Relaxed surfaces of FePd3Tl (Cmmm)

Miller indices refer to the conventional cell with roughly a = 4.2 Å, b = 19.6 Å, c = 4.0 Å. A slab's termination, or an adsorbate's site, needn't be the most stable one. Unless it was free, the lattice is the bulk crystal's, which may come from another functional.

A (010) slab (2 Fe, 6 Pd and 2 Tl atoms, net moment 7.7 μB), relaxed in r2SCAN:
10
Lattice="4.0088 0 0 0 4.088 0 0 0 22.0874" pbc="T T F"
Tl 0 2.044 7.212
Pd 2.004 0 7.427
Pd 0 0 9.404
Pd 2.004 2.044 9.401
Fe 2.004 0 11.044
Fe 0 2.044 11.044
Pd 0 0 12.683
Pd 2.004 2.044 12.687
Pd 2.004 0 14.66
Tl 0 2.044 14.875

A (010) slab with H added as an adsorbate (8 Fe, 1 H, 24 Pd and 8 Tl atoms, net moment 31.4 μB), relaxed in r2SCAN with the first 24 atoms held:
41
Lattice="0 8.1759 0 -8.0176 -4.088 0 0 0 22.0874" pbc="T T F"
Tl -4.009 -2.044 5.962
Tl -4.009 2.044 5.962
Tl 0 2.044 5.962
Tl 0 6.132 5.962
Pd -6.013 0 6.177
Pd -2.004 0 6.177
Pd -6.013 4.088 6.177
Pd -2.004 4.088 6.177
Pd -6.013 -2.044 8.151
Pd -4.009 0 8.154
Pd 0 0 8.154
Pd -6.013 2.044 8.151
Pd -2.004 2.044 8.151
Pd -4.009 4.088 8.154
Pd 0 4.088 8.154
Pd -2.004 6.132 8.151
Fe -4.009 -2.044 9.794
Fe -6.013 0 9.794
Fe -2.004 0 9.794
Fe -4.009 2.044 9.794
Fe 0 2.044 9.794
Fe -6.013 4.088 9.794
Fe -2.004 4.088 9.794
Fe 0 6.132 9.794
Pd -6.012 -2.029 11.437
Pd -8.015 0 11.442
Pd -4.011 0 11.442
Pd -6.012 2.029 11.437
Pd -2.004 2.044 11.438
Pd -8.003 4.088 11.427
Pd -4.022 4.088 11.426
Pd -2.004 6.132 11.438
Pd -1.969 0 13.4
Pd -6.013 4.088 13.39
Pd -2.039 4.088 13.4
Pd -6.013 0 13.526
Tl -8.007 -2.025 13.646
Tl -4.018 -2.025 13.645
Tl -8.007 2.025 13.646
Tl -4.018 2.025 13.645
H -6.028 0 15.116

A (010) slab with O added as an adsorbate (8 Fe, 1 O, 24 Pd and 8 Tl atoms, net moment 31.7 μB), relaxed in r2SCAN with the first 24 atoms held:
41
Lattice="0 8.1759 0 -8.0176 -4.088 0 0 0 22.0874" pbc="T T F"
Tl -4.009 -2.044 5.962
Tl -4.009 2.044 5.962
Tl 0 2.044 5.962
Tl 0 6.132 5.962
Pd -6.013 0 6.177
Pd -2.004 0 6.177
Pd -6.013 4.088 6.177
Pd -2.004 4.088 6.177
Pd -6.013 -2.044 8.151
Pd -4.009 0 8.154
Pd 0 0 8.154
Pd -6.013 2.044 8.151
Pd -2.004 2.044 8.151
Pd -4.009 4.088 8.154
Pd 0 4.088 8.154
Pd -2.004 6.132 8.151
Fe -4.009 -2.044 9.794
Fe -6.013 0 9.794
Fe -2.004 0 9.794
Fe -4.009 2.044 9.794
Fe 0 2.044 9.794
Fe -6.013 4.088 9.794
Fe -2.004 4.088 9.794
Fe 0 6.132 9.794
Pd -6.024 -2.046 11.436
Pd -3.991 0 11.424
Pd 0 0 11.422
Pd -6.024 2.046 11.436
Pd -1.992 2.042 11.437
Pd -4.026 4.088 11.425
Pd 0 4.088 11.433
Pd -1.992 6.134 11.437
Pd -5.952 0 13.393
Pd -2.066 0 13.399
Pd -5.952 4.088 13.398
Pd -2.062 4.088 13.393
Tl -4.008 2.045 13.632
Tl -4.008 6.131 13.632
Tl -8.015 -1.888 13.775
Tl -8.015 1.888 13.775
O -0.006 0 14.343
